Relaxed structures: Fm-3m TaC(100) on Imm2 SrSi6N8(100)

9 cells of TaC(100) on 2 of SrSi6N8(100), with [01-1] along [010]; the film is strained by +1.7% and −1.9% in the plane and +0.2% along its normal. The learned potential PET-MAD placed the film on the substrate, for up to three pairs of terminations. DFT then relaxed up to 6 Å on each side of the interface, with the rest of the substrate held and the rest of the film rigid, and the same atoms of each slab alone.

The interface (54 C, 80 N, 60 Si, 10 Sr and 54 Ta atoms), relaxed in r2SCAN+rVV10:
258
Lattice="0 9.2684 0 -9.6134 0 0 0 0 46.08" pbc="T T F"
N -9.262 4.637 6.708
N -4.455 4.637 6.708
N -6.465 2.546 7.527
N -1.658 2.546 7.527
Si -5.025 3.321 7.501
Si -0.218 3.321 7.501
Si -5.03 5.946 7.507
Si -0.223 5.946 7.507
N -6.464 6.727 7.528
N -1.658 6.727 7.528
Si -7.24 3.364 8.803
Si -2.433 3.364 8.803
Si -7.24 5.908 8.803
Si -2.434 5.908 8.803
N -8.914 2.849 8.89
N -4.107 2.849 8.89
N -8.914 6.42 8.893
N -4.107 6.42 8.893
Sr -4.868 9.264 9.166
Sr -0.062 9.264 9.166
N -6.558 2.812 10.347
N -1.751 2.812 10.347
N -6.556 6.452 10.35
N -1.75 6.452 10.35
Si -4.85 3.138 10.495
Si -0.044 3.138 10.495
Si -4.848 6.125 10.498
Si -0.042 6.125 10.498
N -6.997 9.266 10.527
N -2.191 9.266 10.527
Si -7.262 1.507 11.243
Si -2.456 1.507 11.243
N -9.308 4.631 11.152
N -4.501 4.631 11.152
Si -7.262 7.758 11.243
Si -2.455 7.758 11.243
N -8.972 1.814 11.399
N -4.166 1.814 11.399
N -8.972 7.451 11.402
N -4.166 7.451 11.402
Si -4.898 1.177 12.837
Si -0.091 1.177 12.837
N -6.56 1.702 12.837
N -1.753 1.702 12.837
Sr -7.21 4.634 12.837
Sr -2.404 4.634 12.837
N -6.56 7.567 12.837
N -1.753 7.567 12.837
Si -4.898 8.091 12.837
Si -0.091 8.091 12.837
N -8.967 1.829 14.269
N -4.16 1.829 14.269
N -8.967 7.439 14.269
N -4.16 7.439 14.269
Si -7.264 1.487 14.437
Si -2.457 1.487 14.437
Si -7.264 7.781 14.437
Si -2.457 7.781 14.437
N -9.346 4.634 14.475
N -4.539 4.634 14.475
N -6.942 0 15.132
N -2.136 0 15.132
Si -4.861 3.147 15.169
Si -0.054 3.147 15.169
Si -4.861 6.121 15.169
Si -0.054 6.121 15.169
N -6.564 2.805 15.338
N -1.757 2.805 15.338
N -6.564 6.463 15.338
N -1.757 6.463 15.338
Sr -4.807 0 16.769
Sr 0 0 16.769
N -8.963 2.933 16.769
N -4.156 2.933 16.769
Si -7.301 3.457 16.769
Si -2.495 3.457 16.769
Si -7.301 5.812 16.769
Si -2.495 5.812 16.769
N -8.963 6.336 16.769
N -4.156 6.336 16.769
N -6.564 2.805 18.201
N -1.757 2.805 18.201
N -6.564 6.463 18.201
N -1.757 6.463 18.201
N -6.942 0 18.407
N -2.136 0 18.407
Si -4.861 3.147 18.369
Si -0.054 3.147 18.369
Si -4.861 6.121 18.369
Si -0.054 6.121 18.369
Si -7.264 1.487 19.101
Si -2.457 1.487 19.101
N -9.346 4.634 19.063
N -4.539 4.634 19.063
Si -7.264 7.781 19.101
Si -2.457 7.781 19.101
N -8.967 1.829 19.269
N -4.16 1.829 19.269
N -8.967 7.439 19.269
N -4.16 7.439 19.269
Si -4.898 1.177 20.701
Si -0.091 1.177 20.701
N -6.56 1.702 20.701
N -1.753 1.702 20.701
Sr -7.21 4.634 20.701
Sr -2.404 4.634 20.701
N -6.56 7.567 20.701
N -1.753 7.567 20.701
Si -4.898 8.091 20.701
Si -0.091 8.091 20.701
N -8.944 1.868 22.084
N -4.156 1.856 22.119
N -8.955 7.399 22.075
N -4.169 7.406 22.124
Si -7.275 1.481 22.293
Si -2.451 1.512 22.31
N -4.702 4.626 22.275
Si -2.463 7.748 22.308
Si -7.287 7.801 22.256
N -9.203 4.639 22.569
Si -4.886 3.15 23.04
Si -4.905 6.102 23.028
N -6.935 9.262 22.986
N -2.225 9.262 23.028
Si -9.584 3.111 23.111
Si -0.012 6.159 23.089
N -1.712 2.845 23.177
N -1.754 6.404 23.178
N -6.559 2.721 23.304
N -6.588 6.557 23.278
Sr -4.857 9.254 24.544
N -4.129 2.932 24.605
N -4.184 6.254 24.603
N -8.881 2.608 24.705
Si -2.462 3.358 24.691
Si -2.499 5.873 24.698
N -8.968 6.708 24.681
Si -7.308 6.797 24.797
Si -7.201 2.695 24.899
Sr -0.689 9.258 25.067
N -1.837 2.305 25.888
N -1.881 6.923 25.906
N -6.221 1.813 25.964
N -6.037 4.492 25.966
Si -5.121 6.001 26.04
N -6.27 7.326 25.97
Si -5.015 3.076 26.093
Si -0.237 2.909 26.204
Si -0.267 6.332 26.222
N -0.015 4.623 26.287
C -4.361 6.077 27.745
C -4.332 3.04 27.814
C -4.361 9.201 27.959
C -1.151 9.208 28.027
Ta -2.67 1.49 28.135
Ta -2.684 7.653 28.1
C -7.604 9.207 28.12
Ta -6.073 1.439 28.172
C -7.601 3.034 28.245
Ta -6.068 7.697 28.188
Ta -9.153 1.498 28.331
Ta -9.189 4.578 28.314
Ta -6.165 4.566 28.295
C -7.599 6.112 28.252
Ta -9.155 7.666 28.339
C -1.181 3.066 28.352
Ta -2.714 4.575 28.369
C -1.186 6.092 28.356
C -2.784 1.491 30.306
C -2.789 7.658 30.3
Ta -4.365 9.205 30.349
C -5.977 1.481 30.361
Ta -4.402 2.988 30.424
C -5.965 4.576 30.425
C -2.807 4.573 30.41
Ta -4.397 6.159 30.432
C -5.979 7.664 30.368
Ta -1.24 9.203 30.427
C -9.189 1.479 30.454
Ta -7.567 3.043 30.495
Ta -1.168 3.022 30.501
C -9.19 4.576 30.487
Ta -7.572 6.103 30.497
Ta -1.179 6.136 30.5
C -9.187 7.671 30.463
Ta -7.517 9.211 30.473
Ta -9.195 1.482 32.645
Ta -5.984 1.476 32.593
Ta -2.785 1.47 32.582
C -4.384 3.027 32.623
Ta -5.995 4.571 32.61
Ta -2.778 4.575 32.6
C -4.386 6.122 32.621
Ta -9.199 7.669 32.646
Ta -5.985 7.677 32.593
Ta -2.783 7.679 32.586
C -4.383 9.209 32.628
C -7.59 3.021 32.691
C -1.181 3.022 32.696
Ta -9.193 4.577 32.677
C -7.589 6.129 32.692
C -1.181 6.127 32.697
C -7.59 9.209 32.676
C -1.179 9.211 32.657
C -9.192 1.486 34.87
C -5.987 1.486 34.87
C -2.783 1.486 34.87
Ta -7.59 3.031 34.87
Ta -4.385 3.031 34.87
Ta -1.181 3.031 34.87
C -9.192 4.576 34.87
C -5.987 4.576 34.87
C -2.783 4.576 34.87
Ta -7.59 6.12 34.87
Ta -4.385 6.12 34.87
Ta -1.181 6.12 34.87
C -9.192 7.665 34.87
C -5.987 7.665 34.87
C -2.783 7.665 34.87
Ta -7.59 9.21 34.87
Ta -4.385 9.21 34.87
Ta -1.181 9.21 34.87
Ta -9.192 1.486 37.041
Ta -5.987 1.486 37.041
Ta -2.783 1.486 37.041
Ta -9.192 4.576 37.041
Ta -5.987 4.576 37.041
Ta -2.783 4.576 37.041
Ta -9.192 7.665 37.041
Ta -5.987 7.665 37.041
Ta -2.783 7.665 37.041
C -7.589 3.031 37.12
C -4.385 3.031 37.12
C -1.181 3.031 37.12
C -7.589 6.121 37.12
C -4.385 6.121 37.12
C -1.181 6.121 37.12
C -7.589 9.21 37.12
C -4.385 9.21 37.12
C -1.181 9.21 37.12
Ta -7.587 3.035 39.179
Ta -4.382 3.035 39.179
Ta -1.178 3.035 39.179
Ta -7.587 6.125 39.179
Ta -4.382 6.125 39.179
Ta -1.178 6.125 39.179
Ta -7.587 9.214 39.179
Ta -4.382 9.214 39.179
Ta -1.178 9.214 39.179
C -9.189 1.49 39.402
C -5.985 1.49 39.402
C -2.78 1.49 39.402
C -9.189 4.579 39.402
C -5.985 4.579 39.402
C -2.78 4.579 39.402
C -9.189 7.669 39.402
C -5.985 7.669 39.402
C -2.78 7.669 39.402

The strained slab of Fm-3m TaC(100) alone (54 C and 54 Ta atoms), relaxed in r2SCAN+rVV10:
108
Lattice="0 9.2684 0 -9.6134 0 0 0 0 25.6" pbc="T T F"
C -7.56 3.08 7.173
C -4.356 3.08 7.174
C -1.152 3.08 7.174
C -7.56 6.17 7.173
C -4.356 6.169 7.174
C -1.152 6.169 7.173
C -7.56 9.259 7.174
C -4.356 9.259 7.173
C -1.151 9.259 7.173
Ta -9.163 1.535 7.381
Ta -5.958 1.535 7.381
Ta -2.754 1.535 7.381
Ta -9.163 4.625 7.381
Ta -5.958 4.625 7.381
Ta -2.754 4.625 7.381
Ta -9.162 7.714 7.381
Ta -5.958 7.714 7.381
Ta -2.754 7.714 7.381
C -9.162 1.535 9.443
C -5.96 1.535 9.443
C -2.754 1.535 9.443
C -9.165 4.624 9.443
C -5.957 4.625 9.443
C -2.754 4.625 9.443
C -9.162 7.714 9.443
C -5.959 7.714 9.443
C -2.754 7.713 9.443
Ta -7.561 3.083 9.525
Ta -4.357 3.079 9.525
Ta -1.151 3.079 9.525
Ta -7.561 6.166 9.525
Ta -4.357 6.17 9.525
Ta -1.151 6.171 9.525
Ta -7.561 9.259 9.525
Ta -4.355 9.259 9.525
Ta -1.153 9.258 9.525
Ta -9.164 1.54 11.656
Ta -5.96 1.539 11.656
Ta -2.754 1.537 11.656
C -7.561 3.084 11.715
C -4.356 3.083 11.715
C -1.154 3.084 11.715
Ta -9.164 4.628 11.655
Ta -5.959 4.628 11.655
Ta -2.755 4.628 11.656
C -7.561 6.172 11.715
C -4.356 6.174 11.715
C -1.154 6.172 11.715
Ta -9.164 7.716 11.655
Ta -5.96 7.717 11.656
Ta -2.754 7.719 11.656
C -7.563 9.262 11.715
C -4.358 9.262 11.715
C -1.15 9.262 11.715
C -9.163 1.536 13.91
C -5.958 1.536 13.91
C -2.754 1.536 13.91
Ta -7.56 3.08 13.91
Ta -4.356 3.08 13.91
Ta -1.151 3.08 13.91
C -9.163 4.625 13.91
C -5.958 4.625 13.91
C -2.754 4.625 13.91
Ta -7.56 6.17 13.91
Ta -4.356 6.17 13.91
Ta -1.151 6.17 13.91
C -9.163 7.715 13.91
C -5.958 7.715 13.91
C -2.754 7.715 13.91
Ta -7.56 9.259 13.91
Ta -4.356 9.259 13.91
Ta -1.151 9.259 13.91
Ta -9.162 1.536 16.082
Ta -5.958 1.536 16.082
Ta -2.754 1.536 16.082
Ta -9.162 4.625 16.082
Ta -5.958 4.625 16.082
Ta -2.754 4.625 16.082
Ta -9.162 7.715 16.082
Ta -5.958 7.715 16.082
Ta -2.754 7.715 16.082
C -7.56 3.081 16.161
C -4.356 3.081 16.161
C -1.151 3.081 16.161
C -7.56 6.17 16.161
C -4.356 6.17 16.161
C -1.151 6.17 16.161
C -7.56 9.26 16.161
C -4.356 9.26 16.161
C -1.151 9.26 16.161
Ta -7.557 3.085 18.22
Ta -4.353 3.085 18.22
Ta -1.148 3.085 18.22
Ta -7.557 6.174 18.22
Ta -4.353 6.174 18.22
Ta -1.148 6.174 18.22
Ta -7.557 9.264 18.22
Ta -4.353 9.264 18.22
Ta -1.148 9.264 18.22
C -9.16 1.539 18.442
C -5.955 1.539 18.442
C -2.751 1.539 18.442
C -9.16 4.629 18.442
C -5.955 4.629 18.442
C -2.751 4.629 18.442
C -9.16 7.718 18.442
C -5.955 7.718 18.442
C -2.751 7.718 18.442
